Relaxed structures from a DFT study of SiCl2N(CH3)2 adsorbed on Si-terminated C49-TiSi2(021) (axes a < c < b)

They can include metastable forms and reference structures, such as a clean host or a free molecule. Learned potentials proposed many of the starting structures, and made any amorphous part.

A slab (C2Cl2H6NSi61Ti30), relaxed in rev-vdW-DF2 with the first 50 atoms held:
102
Lattice="11.7086 0 0 -1.6479 11.592 0 0 0 25" pbc="T T F"
Si 1.822 2.099 6
Si 10.859 4.418 6
Si 8.188 6.736 6
Si 5.517 9.055 6
Si 2.845 11.373 6
Si 8.806 2.053 6.371
Si 6.135 4.371 6.371
Si 3.464 6.689 6.371
Si 0.793 9.008 6.371
Si 9.83 11.326 6.371
Ti 7.108 0.096 7.026
Ti 4.437 2.414 7.026
Ti 1.766 4.732 7.026
Ti -0.906 7.051 7.026
Ti 8.132 9.369 7.026
Ti 11.299 2.226 7.299
Ti 8.627 4.544 7.299
Ti 5.956 6.863 7.299
Ti 3.285 9.181 7.299
Ti 0.614 11.499 7.299
Si 9.6 0.269 7.954
Si 6.929 2.587 7.954
Si 4.258 4.906 7.954
Si 1.586 7.224 7.954
Si -1.085 9.543 7.954
Si 4.876 0.222 8.325
Si 2.205 2.541 8.325
Si -0.466 4.859 8.325
Si 8.571 7.177 8.325
Si 5.9 9.496 8.325
Si 0.732 0.844 9.162
Si 9.77 3.162 9.162
Si 7.098 5.481 9.162
Si 4.427 7.799 9.162
Si 1.756 10.117 9.162
Si 7.717 0.797 9.533
Si 5.045 3.115 9.533
Si 2.374 5.434 9.533
Si -0.297 7.752 9.533
Si 8.74 10.07 9.533
Ti 3.347 1.158 10.188
Ti 0.676 3.477 10.188
Ti 9.713 5.795 10.188
Ti 7.042 8.114 10.188
Ti 4.371 10.432 10.188
Ti 10.209 0.97 10.46
Ti 7.538 3.289 10.46
Ti 4.866 5.607 10.46
Ti 2.195 7.926 10.46
Ti -0.476 10.244 10.46
Si 3.162 3.65 11.144
Si 0.503 5.97 11.134
Si 9.537 8.294 11.127
Si 6.871 10.611 11.126
Si 5.848 1.339 11.153
Si 1.12 1.304 11.492
Si 10.166 3.63 11.506
Si 7.505 5.947 11.505
Si 4.84 8.273 11.495
Si 2.166 10.573 11.507
Si 8.68 1.938 12.332
Si 6.045 4.247 12.33
Si 3.367 6.582 12.313
Si 0.686 8.877 12.313
Si 9.726 11.215 12.327
Si 3.943 1.837 12.84
Si 10.276 6.477 12.782
Si 7.628 8.787 12.795
Si 4.988 11.08 12.798
Si 1.248 4.16 12.889
Ti 11.227 2.176 13.33
Ti 8.576 4.489 13.345
Ti 5.906 6.842 13.312
Ti 3.245 9.084 13.325
Ti 0.559 11.424 13.307
Ti 3.814 4.376 13.59
Ti 1.107 6.686 13.604
Ti 10.15 9.013 13.604
Ti 7.491 11.319 13.613
Ti 6.434 2.038 13.68
Si 3.072 11.545 14.178
Si 2.039 2.308 14.335
Si -0.614 4.808 14.345
Si 8.49 7.099 14.363
Si 5.843 9.399 14.368
Si 8.906 2.148 14.642
Si 6.272 4.606 14.628
Si 3.547 6.765 14.633
Si 0.861 9.085 14.631
Si 9.918 11.436 14.646
Si 3.971 3.518 15.958
N 2.376 2.474 16.28
Cl 5.488 1.98 16.389
H 1.316 4.329 16.409
H 3.121 0.496 16.566
H 0.343 2.87 16.762
C 1.329 3.342 16.895
C 2.433 1.202 17.045
H 1.429 0.753 17.08
Cl 4.146 4.605 17.759
H 1.546 3.471 17.964
H 2.776 1.414 18.069

A slab (C2Cl2H6NSi61Ti30), relaxed in rev-vdW-DF2 with the first 50 atoms held:
102
Lattice="11.7086 0 0 -1.6479 11.592 0 0 0 25" pbc="T T F"
Si 1.822 2.099 6
Si 10.859 4.418 6
Si 8.188 6.736 6
Si 5.517 9.055 6
Si 2.845 11.373 6
Si 8.806 2.053 6.371
Si 6.135 4.371 6.371
Si 3.464 6.689 6.371
Si 0.793 9.008 6.371
Si 9.83 11.326 6.371
Ti 7.108 0.096 7.026
Ti 4.437 2.414 7.026
Ti 1.766 4.732 7.026
Ti -0.906 7.051 7.026
Ti 8.132 9.369 7.026
Ti 11.299 2.226 7.299
Ti 8.627 4.544 7.299
Ti 5.956 6.863 7.299
Ti 3.285 9.181 7.299
Ti 0.614 11.499 7.299
Si 9.6 0.269 7.954
Si 6.929 2.587 7.954
Si 4.258 4.906 7.954
Si 1.586 7.224 7.954
Si -1.085 9.543 7.954
Si 4.876 0.222 8.325
Si 2.205 2.541 8.325
Si -0.466 4.859 8.325
Si 8.571 7.177 8.325
Si 5.9 9.496 8.325
Si 0.732 0.844 9.162
Si 9.77 3.162 9.162
Si 7.098 5.481 9.162
Si 4.427 7.799 9.162
Si 1.756 10.117 9.162
Si 7.717 0.797 9.533
Si 5.045 3.115 9.533
Si 2.374 5.434 9.533
Si -0.297 7.752 9.533
Si 8.74 10.07 9.533
Ti 3.347 1.158 10.188
Ti 0.676 3.477 10.188
Ti 9.713 5.795 10.188
Ti 7.042 8.114 10.188
Ti 4.371 10.432 10.188
Ti 10.209 0.97 10.46
Ti 7.538 3.289 10.46
Ti 4.866 5.607 10.46
Ti 2.195 7.926 10.46
Ti -0.476 10.244 10.46
Si 3.162 3.65 11.145
Si 0.503 5.97 11.134
Si 9.537 8.294 11.127
Si 6.871 10.611 11.125
Si 5.848 1.339 11.153
Si 1.12 1.304 11.492
Si 10.166 3.63 11.506
Si 7.505 5.948 11.505
Si 4.84 8.274 11.495
Si 2.166 10.574 11.507
Si 8.681 1.938 12.332
Si 6.046 4.247 12.329
Si 3.367 6.582 12.313
Si 0.687 8.879 12.314
Si 9.727 11.215 12.328
Si 3.943 1.836 12.841
Si 10.276 6.477 12.782
Si 7.627 8.787 12.795
Si 4.987 11.08 12.795
Si 1.247 4.16 12.89
Ti 11.227 2.176 13.33
Ti 8.576 4.488 13.345
Ti 5.906 6.842 13.312
Ti 3.244 9.085 13.325
Ti 0.56 11.425 13.307
Ti 3.815 4.376 13.59
Ti 1.107 6.687 13.604
Ti 10.15 9.013 13.604
Ti 7.49 11.318 13.612
Ti 6.434 2.037 13.679
Si 3.074 11.546 14.182
Si 2.039 2.31 14.334
Si -0.615 4.809 14.346
Si 8.49 7.101 14.363
Si 5.841 9.4 14.367
Si 8.905 2.146 14.643
Si 6.273 4.605 14.627
Si 3.547 6.764 14.633
Si 0.861 9.087 14.632
Si 9.917 11.436 14.646
Si 3.971 3.519 15.96
N 2.373 2.477 16.279
Cl 5.487 1.988 16.395
H 1.321 4.333 16.41
H 3.124 0.503 16.571
H 0.34 2.877 16.757
C 1.328 3.346 16.893
C 2.432 1.207 17.046
H 1.428 0.754 17.079
Cl 4.14 4.607 17.76
H 1.543 3.469 17.964
H 2.769 1.424 18.071

A slab (C2Cl2H6NSi61Ti30), relaxed in rev-vdW-DF2 with the first 50 atoms held:
102
Lattice="11.7086 0 0 -1.6479 11.592 0 0 0 25" pbc="T T F"
Si 1.822 2.099 6
Si 10.859 4.418 6
Si 8.188 6.736 6
Si 5.517 9.055 6
Si 2.845 11.373 6
Si 8.806 2.053 6.371
Si 6.135 4.371 6.371
Si 3.464 6.689 6.371
Si 0.793 9.008 6.371
Si 9.83 11.326 6.371
Ti 7.108 0.096 7.026
Ti 4.437 2.414 7.026
Ti 1.766 4.732 7.026
Ti -0.906 7.051 7.026
Ti 8.132 9.369 7.026
Ti 11.299 2.226 7.299
Ti 8.627 4.544 7.299
Ti 5.956 6.863 7.299
Ti 3.285 9.181 7.299
Ti 0.614 11.499 7.299
Si 9.6 0.269 7.954
Si 6.929 2.587 7.954
Si 4.258 4.906 7.954
Si 1.586 7.224 7.954
Si -1.085 9.543 7.954
Si 4.876 0.222 8.325
Si 2.205 2.541 8.325
Si -0.466 4.859 8.325
Si 8.571 7.177 8.325
Si 5.9 9.496 8.325
Si 0.732 0.844 9.162
Si 9.77 3.162 9.162
Si 7.098 5.481 9.162
Si 4.427 7.799 9.162
Si 1.756 10.117 9.162
Si 7.717 0.797 9.533
Si 5.045 3.115 9.533
Si 2.374 5.434 9.533
Si -0.297 7.752 9.533
Si 8.74 10.07 9.533
Ti 3.347 1.158 10.188
Ti 0.676 3.477 10.188
Ti 9.713 5.795 10.188
Ti 7.042 8.114 10.188
Ti 4.371 10.432 10.188
Ti 10.209 0.97 10.46
Ti 7.538 3.289 10.46
Ti 4.866 5.607 10.46
Ti 2.195 7.926 10.46
Ti -0.476 10.244 10.46
Si 5.84 1.338 11.139
Si 3.174 3.644 11.139
Si 0.491 5.984 11.126
Si 9.536 8.289 11.133
Si 6.876 10.608 11.134
Si 1.159 1.304 11.533
Si 10.187 3.638 11.517
Si 7.512 5.958 11.515
Si 4.84 8.283 11.517
Si 2.16 10.605 11.533
Si 8.717 1.941 12.329
Si 6.039 4.26 12.322
Si 3.371 6.586 12.329
Si 0.689 8.902 12.309
Si 9.744 11.211 12.321
Si 3.937 1.815 12.842
Si 1.238 4.173 12.753
Si 10.284 6.454 12.821
Si 7.614 8.774 12.815
Si 4.967 11.098 12.788
Ti 11.262 2.172 13.338
Ti 8.573 4.486 13.337
Ti 5.905 6.802 13.331
Ti 3.238 9.133 13.345
Ti 0.583 11.436 13.473
Ti 6.468 2.043 13.619
Ti 3.779 4.368 13.615
Ti 1.111 6.694 13.61
Ti 10.136 9.011 13.584
Ti 7.521 11.313 13.615
Si 2.063 2.508 14.304
Si 4.857 0.095 14.381
Si -0.541 4.745 14.353
Si 8.485 7.077 14.36
Si 5.811 9.418 14.364
Si 8.893 2.142 14.645
Si 6.206 4.461 14.633
Si 3.543 6.784 14.645
Si 0.854 9.061 14.638
Si 9.878 11.371 14.734
Si 2.287 0.027 16.078
N -1.222 11.582 16.6
H 0.186 2.109 16.67
H 10.361 9.471 16.896
C -0.106 1.22 17.244
H 10.503 1.157 17.272
Cl 3.013 1.628 17.273
Cl 1.438 10.038 17.312
H 8.927 10.403 17.409
C 10.028 10.398 17.379
H 0.29 1.307 18.266
H -1.275 10.442 18.4

A slab (C2Cl2H6NSi61Ti30), relaxed in rev-vdW-DF2 with the first 50 atoms held:
102
Lattice="11.7086 0 0 -1.6479 11.592 0 0 0 25" pbc="T T F"
Si 1.822 2.099 6
Si 10.859 4.418 6
Si 8.188 6.736 6
Si 5.517 9.055 6
Si 2.845 11.373 6
Si 8.806 2.053 6.371
Si 6.135 4.371 6.371
Si 3.464 6.689 6.371
Si 0.793 9.008 6.371
Si 9.83 11.326 6.371
Ti 7.108 0.096 7.026
Ti 4.437 2.414 7.026
Ti 1.766 4.732 7.026
Ti -0.906 7.051 7.026
Ti 8.132 9.369 7.026
Ti 11.299 2.226 7.299
Ti 8.627 4.544 7.299
Ti 5.956 6.863 7.299
Ti 3.285 9.181 7.299
Ti 0.614 11.499 7.299
Si 9.6 0.269 7.954
Si 6.929 2.587 7.954
Si 4.258 4.906 7.954
Si 1.586 7.224 7.954
Si -1.085 9.543 7.954
Si 4.876 0.222 8.325
Si 2.205 2.541 8.325
Si -0.466 4.859 8.325
Si 8.571 7.177 8.325
Si 5.9 9.496 8.325
Si 0.732 0.844 9.162
Si 9.77 3.162 9.162
Si 7.098 5.481 9.162
Si 4.427 7.799 9.162
Si 1.756 10.117 9.162
Si 7.717 0.797 9.533
Si 5.045 3.115 9.533
Si 2.374 5.434 9.533
Si -0.297 7.752 9.533
Si 8.74 10.07 9.533
Ti 3.347 1.158 10.188
Ti 0.676 3.477 10.188
Ti 9.713 5.795 10.188
Ti 7.042 8.114 10.188
Ti 4.371 10.432 10.188
Ti 10.209 0.97 10.46
Ti 7.538 3.289 10.46
Ti 4.866 5.607 10.46
Ti 2.195 7.926 10.46
Ti -0.476 10.244 10.46
Si 5.84 1.338 11.134
Si 3.168 3.644 11.145
Si 9.538 8.296 11.126
Si 6.87 10.609 11.127
Si 0.503 5.978 11.153
Si 1.133 1.292 11.492
Si 10.164 3.633 11.508
Si 7.51 5.957 11.495
Si 4.832 8.268 11.505
Si 2.163 10.576 11.506
Si 8.694 1.929 12.314
Si 6.043 4.26 12.313
Si 3.354 6.584 12.329
Si 0.697 8.867 12.332
Si 9.735 11.208 12.328
Si 1.263 4.161 12.841
Si 10.268 6.496 12.795
Si 7.626 8.787 12.795
Si 4.966 11.085 12.783
Si 3.943 1.821 12.89
Ti 11.232 2.161 13.309
Ti 8.537 4.49 13.324
Ti 5.942 6.81 13.311
Ti 3.237 9.121 13.345
Ti 0.575 11.422 13.331
Ti 6.464 2.037 13.604
Ti 3.796 4.394 13.589
Ti 10.152 9.008 13.612
Ti 7.495 11.316 13.604
Ti 1.111 6.656 13.68
Si 10.997 4.667 14.182
Si 4.846 0.069 14.344
Si 2.001 2.341 14.337
Si 8.484 7.105 14.367
Si 5.834 9.403 14.363
Si 8.874 2.131 14.632
Si 6.198 4.464 14.632
Si 3.674 6.858 14.627
Si 0.872 9.118 14.643
Si 9.927 11.427 14.647
Si 2.925 4.428 15.958
N 2.125 2.699 16.283
H 4.116 1.927 16.411
Cl 1.191 5.707 16.392
H 0.059 3.142 16.572
H 2.817 0.748 16.768
C 3.139 1.793 16.898
H 0.569 1.512 17.102
C 0.862 2.573 17.055
Cl 3.979 4.759 17.756
H 3.234 2.029 17.967
H 1.025 2.954 18.074

A slab (C2Cl2H6NSi61Ti30), relaxed in rev-vdW-DF2 with the first 50 atoms held:
102
Lattice="11.7086 0 0 -1.6479 11.592 0 0 0 25" pbc="T T F"
Si 1.822 2.099 6
Si 10.859 4.418 6
Si 8.188 6.736 6
Si 5.517 9.055 6
Si 2.845 11.373 6
Si 8.806 2.053 6.371
Si 6.135 4.371 6.371
Si 3.464 6.689 6.371
Si 0.793 9.008 6.371
Si 9.83 11.326 6.371
Ti 7.108 0.096 7.026
Ti 4.437 2.414 7.026
Ti 1.766 4.732 7.026
Ti -0.906 7.051 7.026
Ti 8.132 9.369 7.026
Ti 11.299 2.226 7.299
Ti 8.627 4.544 7.299
Ti 5.956 6.863 7.299
Ti 3.285 9.181 7.299
Ti 0.614 11.499 7.299
Si 9.6 0.269 7.954
Si 6.929 2.587 7.954
Si 4.258 4.906 7.954
Si 1.586 7.224 7.954
Si -1.085 9.543 7.954
Si 4.876 0.222 8.325
Si 2.205 2.541 8.325
Si -0.466 4.859 8.325
Si 8.571 7.177 8.325
Si 5.9 9.496 8.325
Si 0.732 0.844 9.162
Si 9.77 3.162 9.162
Si 7.098 5.481 9.162
Si 4.427 7.799 9.162
Si 1.756 10.117 9.162
Si 7.717 0.797 9.533
Si 5.045 3.115 9.533
Si 2.374 5.434 9.533
Si -0.297 7.752 9.533
Si 8.74 10.07 9.533
Ti 3.347 1.158 10.188
Ti 0.676 3.477 10.188
Ti 9.713 5.795 10.188
Ti 7.042 8.114 10.188
Ti 4.371 10.432 10.188
Ti 10.209 0.97 10.46
Ti 7.538 3.289 10.46
Ti 4.866 5.607 10.46
Ti 2.195 7.926 10.46
Ti -0.476 10.244 10.46
Si 3.175 3.656 11.125
Si 0.492 5.979 11.123
Si 9.537 8.287 11.128
Si 6.876 10.61 11.132
Si 5.833 1.331 11.157
Si 1.154 1.315 11.524
Si 10.189 3.641 11.514
Si 7.519 5.963 11.511
Si 4.837 8.276 11.508
Si 2.133 10.572 11.503
Si 8.723 1.946 12.318
Si 6.045 4.272 12.311
Si 3.372 6.58 12.324
Si 0.683 8.887 12.3
Si 9.752 11.226 12.352
Si 3.925 1.867 12.845
Si 1.252 4.17 12.757
Si 10.291 6.455 12.806
Si 7.626 8.774 12.797
Si 5.001 11.091 12.835
Ti 11.262 2.182 13.345
Ti 8.584 4.497 13.334
Ti 5.911 6.811 13.325
Ti 3.233 9.119 13.328
Ti 0.556 11.452 13.47
Ti 6.488 2.075 13.566
Ti 3.786 4.376 13.599
Ti 1.121 6.691 13.601
Ti 10.146 8.986 13.576
Ti 7.493 11.32 13.626
Si 4.741 0.047 14.268
Si 2.068 2.517 14.345
Si -0.525 4.754 14.35
Si 8.488 7.073 14.352
Si 5.84 9.366 14.354
Si 8.892 2.157 14.631
Si 6.223 4.482 14.618
Si 3.546 6.794 14.641
Si 0.828 9.05 14.629
Si 9.904 11.403 14.686
Si 2.552 0.013 16.021
N 4.495 0.197 16.201
H 4.397 2.33 16.239
H 6.013 1.63 16.578
H 3.313 9.734 16.551
C 4.928 1.515 16.744
H 4.66 10.879 16.818
C 3.576 10.723 16.943
Cl 0.581 9.907 17.329
Cl 1.844 1.452 17.414
H 4.714 1.558 17.822
H 3.309 10.774 18.009
